Relaxed structures: Si0.28125Ge0.71875/Ge0.96875Sn0.03125 on Ge(001)

Each layer is strained to the substrate's lattice, and an alloy is one quasirandom cell.

A superlattice of the two layers (Ge80Si15Sn), relaxed in r2SCAN:
96
Lattice="7.9903 0 0 0 7.9903 0 0 0 33.7088" pbc="T T T"
Si 0.003 0.008 0.692
Ge 3.993 0 0.704
Si 3.997 3.996 0.668
Ge 7.989 3.989 0.655
Si 1.967 0.024 2.046
Ge 2.02 3.969 2.047
Ge 5.971 3.999 2.042
Si 6.024 7.989 2.027
Si 1.996 1.969 3.405
Ge 5.994 1.962 3.415
Ge 1.968 6.021 3.418
Ge 6.022 6.03 3.431
Ge 0.032 1.987 4.802
Ge 3.962 1.977 4.801
Si 0.006 6.003 4.812
Ge 3.989 6.011 4.81
Ge 0.006 4.026 6.179
Ge 3.99 3.998 6.202
Ge 0.033 7.959 6.219
Ge 3.962 7.986 6.242
Ge 1.989 4.011 7.615
Ge 6.002 4.007 7.609
Si 1.997 7.976 7.618
Ge 5.992 7.979 7.612
Ge 1.993 1.966 8.976
Ge 5.997 1.994 9.002
Ge 1.998 6.026 9.034
Ge 5.993 5.998 9.059
Ge 0.006 1.958 10.406
Ge 3.988 2.012 10.404
Si 0.01 6.031 10.412
Si 3.985 5.981 10.413
Ge 0.014 4.02 11.739
Si 3.983 4.024 11.745
Si 0.005 7.966 11.795
Ge 3.99 7.962 11.802
Ge 2.022 3.981 13.149
Ge 5.97 4.01 13.105
Si 6.023 7.977 13.125
Si 1.968 0.011 13.151
Si 1.997 1.97 14.493
Ge 5.993 1.976 14.48
Ge 1.97 6.019 14.54
Ge 6.021 6.016 14.526
Ge 0.023 1.999 15.878
Ge 3.972 1.984 15.879
Ge 4 6.004 15.921
Si 7.986 5.99 15.918
Ge 4.002 0.008 17.323
Ge 0.003 4.015 17.294
Ge 3.992 3.985 17.308
Ge 7.983 7.969 17.283
Ge 6.001 0.004 18.735
Ge 1.994 3.997 18.73
Ge 5.996 3.99 18.725
Ge 1.988 7.988 18.694
Ge 1.99 1.973 20.119
Ge 1.997 6.017 20.124
Ge 6 1.999 20.158
Ge 5.993 5.991 20.151
Ge 0.019 1.98 21.564
Ge 3.975 1.978 21.551
Ge 0.017 6.01 21.558
Ge 3.978 6.011 21.556
Ge 0.086 3.996 22.933
Ge 3.909 3.994 22.928
Ge 3.995 0.001 23.013
Ge 0 7.989 23.018
Ge 1.999 0 24.44
Ge 1.998 3.995 24.429
Sn 5.992 3.995 24.442
Ge 5.991 0.001 24.453
Ge 1.998 1.997 25.866
Ge 1.998 5.993 25.865
Ge 5.993 1.912 25.954
Ge 5.992 6.079 25.953
Ge 0.02 1.978 27.326
Ge 3.976 1.982 27.326
Ge 0.021 6.013 27.325
Ge 3.975 6.009 27.325
Ge 0.001 3.996 28.725
Ge 3.994 3.996 28.733
Ge 0.027 0 28.766
Ge 3.969 7.989 28.754
Ge 5.985 7.988 30.146
Ge 2.006 0.001 30.193
Ge 1.992 3.995 30.156
Ge 5.998 3.998 30.154
Ge 2.001 2.003 31.588
Ge 5.989 1.992 31.567
Ge 1.998 5.988 31.586
Ge 5.992 5.998 31.578
Ge 4.001 2.021 33.004
Ge 7.984 1.965 32.989
Ge 0.002 6.026 33.002
Ge 3.993 5.97 33.004
